Relaxed structures from a DFT study of SiMe2(NMe2)2 adsorbed on bare Ta(110)

They can include metastable forms and reference structures, such as a clean host or a free molecule. Learned potentials proposed many of the starting structures, and made any amorphous part.

A slab (C6H18N2SiTa64), relaxed in r2SCAN+rVV10 with the first 32 atoms held:
91
Lattice="11.4097 0 0 -3.8032 10.7572 0 0 0 28" pbc="T T F"
Ta 0.951 1.345 5
Ta 3.803 1.345 5
Ta 6.656 1.345 5
Ta 9.508 1.345 5
Ta 0 4.034 5
Ta 2.852 4.034 5
Ta 5.705 4.034 5
Ta 8.557 4.034 5
Ta -0.951 6.723 5
Ta 1.902 6.723 5
Ta 4.754 6.723 5
Ta 7.606 6.723 5
Ta -1.902 9.412 5
Ta 0.951 9.412 5
Ta 3.803 9.412 5
Ta 6.656 9.412 5
Ta 0 0 7.329
Ta 2.852 0 7.329
Ta 5.705 0 7.329
Ta 8.557 0 7.329
Ta -0.951 2.689 7.329
Ta 1.902 2.689 7.329
Ta 4.754 2.689 7.329
Ta 7.606 2.689 7.329
Ta -1.902 5.379 7.329
Ta 0.951 5.379 7.329
Ta 3.803 5.379 7.329
Ta 6.656 5.379 7.329
Ta -2.852 8.068 7.329
Ta 0 8.068 7.329
Ta 2.852 8.068 7.329
Ta 5.705 8.068 7.329
Ta 6.658 1.347 9.634
Ta 9.512 1.337 9.624
Ta 2.847 4.021 9.643
Ta 5.711 4.035 9.642
Ta -0.951 6.722 9.641
Ta 1.909 6.729 9.608
Ta 4.762 6.723 9.641
Ta 7.604 6.717 9.643
Ta 0.943 9.423 9.648
Ta 6.654 9.411 9.637
Ta 0.952 1.356 9.68
Ta 3.801 1.353 9.653
Ta 0.003 4.022 9.673
Ta 8.566 4.028 9.654
Ta -1.916 9.421 9.654
Ta 3.805 9.415 9.667
Ta 0.985 5.409 11.814
Ta 5.746 0.022 11.926
Ta 8.6 0.056 11.942
Ta 4.757 2.7 11.888
Ta 7.529 2.701 11.873
Ta -1.907 5.427 11.882
Ta 3.841 5.352 11.89
Ta 6.703 5.357 11.895
Ta 5.708 8.043 11.942
Ta 8.548 8.023 11.896
Ta -0.044 8.081 11.877
Ta -3.746 10.737 11.899
Ta -0.913 10.753 11.877
Ta 1.945 2.686 12.023
Ta 2.787 8.034 11.952
Ta 10.375 2.676 12.08
H 4.212 6.981 12.925
N 3.135 9.573 13.465
C 4.588 9.381 13.607
H 5.052 10.329 14.04
Si 0.429 1.621 14.118
H 2.602 3.174 14.179
H 4.856 8.616 14.35
N -0.928 2.875 14.366
H 0.351 4.574 14.45
H 1.44 10.102 14.627
H -1.369 4.908 14.731
H 9.002 1.426 14.811
C 2 2.47 14.796
C 2.497 9.856 14.764
C -0.559 4.191 14.917
H 8.476 3.103 14.979
H 2.69 1.69 15.12
C 9.313 2.414 15.14
H 6.903 10.4 15.248
H 2.999 10.696 15.255
C 0.17 0.271 15.422
H 2.558 8.969 15.406
H -2.757 10.378 15.423
H 1.708 3.069 15.664
H -0.404 4.13 16.003
H 9.549 2.382 16.211
H 0.078 0.733 16.411

A slab (C6H18N2SiTa64), relaxed in r2SCAN+rVV10 with the first 32 atoms held:
91
Lattice="11.4097 0 0 -3.8032 10.7572 0 0 0 28" pbc="T T F"
Ta 0.951 1.345 5
Ta 3.803 1.345 5
Ta 6.656 1.345 5
Ta 9.508 1.345 5
Ta 0 4.034 5
Ta 2.852 4.034 5
Ta 5.705 4.034 5
Ta 8.557 4.034 5
Ta -0.951 6.723 5
Ta 1.902 6.723 5
Ta 4.754 6.723 5
Ta 7.606 6.723 5
Ta -1.902 9.412 5
Ta 0.951 9.412 5
Ta 3.803 9.412 5
Ta 6.656 9.412 5
Ta 0 0 7.329
Ta 2.852 0 7.329
Ta 5.705 0 7.329
Ta 8.557 0 7.329
Ta -0.951 2.689 7.329
Ta 1.902 2.689 7.329
Ta 4.754 2.689 7.329
Ta 7.606 2.689 7.329
Ta -1.902 5.379 7.329
Ta 0.951 5.379 7.329
Ta 3.803 5.379 7.329
Ta 6.656 5.379 7.329
Ta -2.852 8.068 7.329
Ta 0 8.068 7.329
Ta 2.852 8.068 7.329
Ta 5.705 8.068 7.329
Ta 0.949 1.345 9.636
Ta 3.795 1.349 9.629
Ta 6.646 1.355 9.647
Ta -0.012 4.031 9.64
Ta -0.943 6.725 9.639
Ta 1.912 6.721 9.641
Ta -1.901 9.418 9.637
Ta 0.959 9.412 9.65
Ta 3.816 9.405 9.645
Ta 6.658 9.404 9.639
Ta 9.502 1.346 9.652
Ta 2.86 4.046 9.681
Ta 8.548 4.038 9.655
Ta 5.706 4.054 9.666
Ta 4.76 6.708 9.67
Ta 7.599 6.716 9.67
Ta 4.717 2.744 11.817
Ta 0.949 5.379 11.844
Ta 2.855 0.017 11.884
Ta 5.706 0.018 11.891
Ta -0.935 2.679 11.901
Ta 1.876 2.697 11.864
Ta 7.642 2.652 11.874
Ta -1.882 5.389 11.857
Ta 5.722 8.009 11.866
Ta -2.843 8.077 11.856
Ta -0.025 8.085 11.892
Ta 2.823 8.088 11.852
Ta 4.746 10.746 11.889
Ta 7.607 10.748 11.88
Ta 3.82 5.425 12.217
Ta 6.666 5.36 12.173
H 7.825 3.322 14.476
N 6.788 5.165 14.538
H 6.108 8.233 14.488
H 6.069 3.15 14.633
H 8.895 5.347 14.646
N 3.777 5.434 14.594
H 2.9 7.39 14.647
H 2.381 3.854 14.685
H 1.757 6.049 14.761
H 8.037 6.89 14.764
H 4.049 3.322 14.853
C 6.926 3.739 14.951
C 3.346 4.106 15.129
C 8.014 5.845 15.064
C 2.741 6.401 15.078
Si 5.36 5.96 15.31
C 5.604 7.801 15.361
H 4.665 8.339 15.486
H 7.057 3.655 16.036
H 3.239 4.143 16.218
H 8.064 5.763 16.158
H 2.754 6.471 16.174
H 6.233 8.03 16.228
C 5.336 5.406 17.105
H 5.222 4.334 17.261
H 6.261 5.718 17.596
H 4.521 5.906 17.635

A slab (C6H18N2SiTa64), relaxed in rev-vdW-DF2 with the first 32 atoms held:
91
Lattice="11.4314 0 0 -3.8105 10.7776 0 0 0 28.0532" pbc="T T F"
Ta 0.953 1.348 5.01
Ta 3.81 1.348 5.01
Ta 6.669 1.348 5.01
Ta 9.526 1.348 5.01
Ta 0 4.042 5.01
Ta 2.857 4.042 5.01
Ta 5.716 4.042 5.01
Ta 8.573 4.042 5.01
Ta -0.953 6.736 5.01
Ta 1.906 6.736 5.01
Ta 4.763 6.736 5.01
Ta 7.621 6.736 5.01
Ta -1.906 9.43 5.01
Ta 0.953 9.43 5.01
Ta 3.81 9.43 5.01
Ta 6.669 9.43 5.01
Ta 0 0 7.343
Ta 2.857 0 7.343
Ta 5.716 0 7.343
Ta 8.573 0 7.343
Ta -0.953 2.694 7.343
Ta 1.906 2.694 7.343
Ta 4.763 2.694 7.343
Ta 7.621 2.694 7.343
Ta -1.906 5.389 7.343
Ta 0.953 5.389 7.343
Ta 3.81 5.389 7.343
Ta 6.669 5.389 7.343
Ta -2.857 8.083 7.343
Ta 0 8.083 7.343
Ta 2.857 8.083 7.343
Ta 5.716 8.083 7.343
Ta 3.804 1.352 9.649
Ta 0.951 1.347 9.654
Ta 6.659 1.359 9.665
Ta 9.52 1.35 9.67
Ta -0.011 4.04 9.659
Ta 8.561 4.049 9.675
Ta 2.868 4.056 9.695
Ta 5.714 4.064 9.69
Ta -0.945 6.736 9.657
Ta 1.918 6.73 9.665
Ta 4.769 6.717 9.691
Ta 7.611 6.726 9.688
Ta -1.905 9.434 9.655
Ta 0.961 9.429 9.669
Ta 3.823 9.421 9.664
Ta 6.67 9.422 9.656
Ta 4.739 2.739 11.844
Ta 2.86 0.012 11.899
Ta 5.716 0.015 11.908
Ta -0.938 2.686 11.919
Ta 1.888 2.703 11.878
Ta 7.653 2.662 11.891
Ta -1.889 5.4 11.876
Ta 0.95 5.384 11.869
Ta 5.725 8.029 11.883
Ta -2.853 8.09 11.874
Ta -0.02 8.096 11.909
Ta 2.832 8.106 11.876
Ta 4.758 10.771 11.905
Ta 7.619 10.77 11.897
Ta 3.826 5.428 12.22
Ta 6.674 5.373 12.188
H 7.884 3.374 14.54
H 6.102 8.264 14.49
N 6.803 5.202 14.577
N 3.765 5.413 14.618
H 6.119 3.165 14.675
H 2.411 3.784 14.698
H 8.915 5.432 14.673
H 2.821 7.347 14.697
H 4.109 3.296 14.819
H 1.715 5.96 14.766
H 8.018 6.965 14.785
C 6.965 3.779 15.006
C 3.384 4.058 15.132
C 8.017 5.914 15.096
C 2.691 6.337 15.109
Si 5.345 5.99 15.332
C 5.55 7.847 15.352
H 4.587 8.373 15.398
H 7.081 3.703 16.102
H 3.297 4.062 16.233
H 8.076 5.841 16.199
H 2.682 6.383 16.215
H 6.123 8.118 16.256
C 5.326 5.471 17.148
H 5.232 4.393 17.328
H 6.25 5.814 17.637
H 4.494 5.971 17.668

A slab (C6H18N2SiTa64), relaxed in vdW-DF2 with the first 32 atoms held:
91
Lattice="11.7143 0 0 -3.9048 11.0444 0 0 0 28.7476" pbc="T T F"
Ta 0.976 1.381 5.134
Ta 3.905 1.381 5.134
Ta 6.834 1.381 5.134
Ta 9.762 1.381 5.134
Ta 0 4.142 5.134
Ta 2.928 4.142 5.134
Ta 5.857 4.142 5.134
Ta 8.786 4.142 5.134
Ta -0.976 6.902 5.134
Ta 1.953 6.902 5.134
Ta 4.881 6.902 5.134
Ta 7.809 6.902 5.134
Ta -1.953 9.663 5.134
Ta 0.976 9.663 5.134
Ta 3.905 9.663 5.134
Ta 6.834 9.663 5.134
Ta 0 0 7.525
Ta 2.928 0 7.525
Ta 5.857 0 7.525
Ta 8.786 0 7.525
Ta -0.976 2.761 7.525
Ta 1.953 2.761 7.525
Ta 4.881 2.761 7.525
Ta 7.809 2.761 7.525
Ta -1.953 5.523 7.525
Ta 0.976 5.523 7.525
Ta 3.905 5.523 7.525
Ta 6.834 5.523 7.525
Ta -2.928 8.283 7.525
Ta 0 8.283 7.525
Ta 2.928 8.283 7.525
Ta 5.857 8.283 7.525
Ta 0.973 1.38 9.892
Ta 3.899 1.385 9.888
Ta 6.822 1.39 9.901
Ta 9.755 1.383 9.908
Ta -0.008 4.14 9.899
Ta 8.775 4.149 9.906
Ta 2.941 4.158 9.936
Ta 5.858 4.167 9.932
Ta -0.97 6.904 9.897
Ta 1.964 6.896 9.902
Ta 4.881 6.879 9.932
Ta 7.796 6.889 9.933
Ta -1.951 9.666 9.894
Ta 0.984 9.662 9.908
Ta 3.917 9.655 9.9
Ta 6.838 9.657 9.892
Ta 4.865 2.799 12.136
Ta 2.932 0.005 12.186
Ta 5.859 0.013 12.199
Ta 7.835 2.737 12.165
Ta -0.965 2.751 12.205
Ta 1.933 2.764 12.166
Ta -1.944 5.533 12.161
Ta 0.977 5.514 12.16
Ta 5.867 8.234 12.153
Ta -2.923 8.289 12.167
Ta -0.015 8.295 12.199
Ta 2.907 8.304 12.161
Ta 4.876 11.036 12.194
Ta 7.807 11.042 12.186
Ta 3.915 5.547 12.503
Ta 6.831 5.513 12.493
H 8.081 3.635 15.031
H 5.446 8.473 14.987
H 2.601 3.776 15.108
N 6.91 5.418 15.106
N 3.878 5.484 15.124
H 6.356 3.337 15.25
H 9.018 5.772 15.153
H 1.794 5.95 15.186
H 8.05 7.245 15.232
H 2.837 7.373 15.229
H 4.307 3.373 15.263
C 7.179 3.987 15.534
C 3.538 4.076 15.576
C 8.115 6.217 15.577
C 2.722 6.354 15.592
Si 5.414 6.101 15.911
C 5.458 7.981 15.961
H 4.595 8.349 16.523
H 6.354 8.313 16.491
H 7.342 3.922 16.616
H 3.419 4.028 16.665
H 8.202 6.194 16.672
H 2.648 6.357 16.688
C 5.414 5.542 17.728
H 5.401 4.462 17.873
H 6.301 5.935 18.235
H 4.544 5.957 18.244

A slab (C6H18N2SiTa64), relaxed in rev-vdW-DF2 with the first 32 atoms held:
91
Lattice="11.4314 0 0 -3.8105 10.7776 0 0 0 28.0532" pbc="T T F"
Ta 0.953 1.348 5.01
Ta 3.81 1.348 5.01
Ta 6.669 1.348 5.01
Ta 9.526 1.348 5.01
Ta 0 4.042 5.01
Ta 2.857 4.042 5.01
Ta 5.716 4.042 5.01
Ta 8.573 4.042 5.01
Ta -0.953 6.736 5.01
Ta 1.906 6.736 5.01
Ta 4.763 6.736 5.01
Ta 7.621 6.736 5.01
Ta -1.906 9.43 5.01
Ta 0.953 9.43 5.01
Ta 3.81 9.43 5.01
Ta 6.669 9.43 5.01
Ta 0 0 7.343
Ta 2.857 0 7.343
Ta 5.716 0 7.343
Ta 8.573 0 7.343
Ta -0.953 2.694 7.343
Ta 1.906 2.694 7.343
Ta 4.763 2.694 7.343
Ta 7.621 2.694 7.343
Ta -1.906 5.389 7.343
Ta 0.953 5.389 7.343
Ta 3.81 5.389 7.343
Ta 6.669 5.389 7.343
Ta -2.857 8.083 7.343
Ta 0 8.083 7.343
Ta 2.857 8.083 7.343
Ta 5.716 8.083 7.343
Ta 9.541 1.351 9.638
Ta 2.858 4.03 9.644
Ta 1.907 6.735 9.624
Ta 6.677 1.347 9.661
Ta 0.954 1.356 9.693
Ta 3.81 1.351 9.673
Ta 0.004 4.03 9.686
Ta 5.722 4.039 9.668
Ta 8.583 4.04 9.676
Ta -0.96 6.739 9.658
Ta 4.767 6.738 9.666
Ta 7.613 6.731 9.667
Ta -1.919 9.44 9.676
Ta 0.948 9.438 9.672
Ta 3.809 9.432 9.686
Ta 6.662 9.431 9.656
Ta 0.98 5.417 11.837
Ta 8.653 0.059 11.933
Ta 1.925 2.693 11.949
Ta 4.766 2.694 11.911
Ta 7.566 2.701 11.893
Ta -1.909 5.434 11.9
Ta 3.844 5.352 11.907
Ta 6.703 5.374 11.913
Ta -0.057 8.095 11.896
Ta 8.544 8.051 11.911
Ta -3.766 10.768 11.928
Ta -0.906 10.772 11.904
Ta 5.754 0.015 11.967
Ta 2.787 8.037 11.973
Ta 5.688 8.085 11.98
Ta 10.428 2.705 12.121
H 4.214 6.984 12.965
N 2.995 9.507 13.547
C 4.461 9.421 13.637
H 4.876 10.413 14.05
Si 0.478 1.604 14.192
N -0.891 2.875 14.416
H 4.804 8.685 14.393
H 2.538 3.186 14.509
H 0.445 4.537 14.529
H 9 1.458 14.807
H -1.273 4.926 14.815
H 1.268 9.683 14.765
C 2.361 9.63 14.872
C 2.012 2.373 15.041
H 8.535 3.158 15.037
C -0.483 4.174 14.994
H 6.87 10.32 15.108
H 2.745 1.569 15.208
C 9.351 2.428 15.175
C 0.104 0.17 15.392
H -2.82 10.297 15.432
H 2.718 10.543 15.384
H 2.613 8.752 15.495
H 1.699 2.776 16.02
H -0.329 4.086 16.087
H 9.582 2.349 16.254
H -0.073 0.58 16.402

A slab (C6H18N2SiTa64), relaxed in vdW-DF2 with the first 32 atoms held:
91
Lattice="11.7143 0 0 -3.9048 11.0444 0 0 0 28.7476" pbc="T T F"
Ta 0.976 1.381 5.134
Ta 3.905 1.381 5.134
Ta 6.834 1.381 5.134
Ta 9.762 1.381 5.134
Ta 0 4.142 5.134
Ta 2.928 4.142 5.134
Ta 5.857 4.142 5.134
Ta 8.786 4.142 5.134
Ta -0.976 6.902 5.134
Ta 1.953 6.902 5.134
Ta 4.881 6.902 5.134
Ta 7.809 6.902 5.134
Ta -1.953 9.663 5.134
Ta 0.976 9.663 5.134
Ta 3.905 9.663 5.134
Ta 6.834 9.663 5.134
Ta 0 0 7.525
Ta 2.928 0 7.525
Ta 5.857 0 7.525
Ta 8.786 0 7.525
Ta -0.976 2.761 7.525
Ta 1.953 2.761 7.525
Ta 4.881 2.761 7.525
Ta 7.809 2.761 7.525
Ta -1.953 5.523 7.525
Ta 0.976 5.523 7.525
Ta 3.905 5.523 7.525
Ta 6.834 5.523 7.525
Ta -2.928 8.283 7.525
Ta 0 8.283 7.525
Ta 2.928 8.283 7.525
Ta 5.857 8.283 7.525
Ta 0.977 1.383 9.92
Ta 3.906 1.387 9.906
Ta 6.845 1.379 9.907
Ta 9.788 1.385 9.868
Ta 0.001 4.124 9.943
Ta 2.932 4.147 9.867
Ta 5.862 4.139 9.92
Ta 8.791 4.139 9.908
Ta -0.993 6.908 9.888
Ta 1.944 6.899 9.856
Ta 4.882 6.912 9.908
Ta 7.798 6.9 9.908
Ta -1.969 9.672 9.919
Ta 0.969 9.671 9.918
Ta 3.9 9.669 9.927
Ta 6.817 9.659 9.895
Ta 1.936 2.812 12.142
Ta 1.005 5.575 12.143
Ta 2.971 0.009 12.186
Ta 8.896 0.061 12.212
Ta 4.864 2.758 12.206
Ta 7.773 2.772 12.168
Ta -1.934 5.534 12.169
Ta 3.93 5.502 12.202
Ta 6.87 5.527 12.199
Ta 8.719 8.25 12.211
Ta -0.096 8.294 12.176
Ta 5.863 0.037 12.263
Ta 2.817 8.232 12.254
Ta 5.813 8.301 12.285
Ta -3.875 11.036 12.271
Ta 10.712 2.708 12.513
H 4.273 7.182 13.252
N 2.972 9.71 13.88
C 4.458 9.739 14
H 4.776 10.703 14.477
H 4.831 8.968 14.691
Si 0.22 1.247 14.783
N -0.899 2.796 14.875
H 2.417 2.577 15.103
H 0.68 4.238 15.068
H 1.229 9.66 15.11
H 9.001 1.69 15.19
C 2.313 9.707 15.221
H 8.857 3.433 15.437
H -0.941 4.868 15.385
C -0.28 4.007 15.521
H 2.538 0.902 15.623
C 1.875 1.774 15.61
C 9.506 2.567 15.586
H 2.647 8.839 15.803
H 2.574 10.618 15.775
H 6.381 10.649 15.898
C 11.279 0.004 16.098
H 8.07 10.205 16.126
H 1.706 2.082 16.648
H -0.141 3.838 16.596
H 9.673 2.429 16.661
H 11.275 0.472 17.089
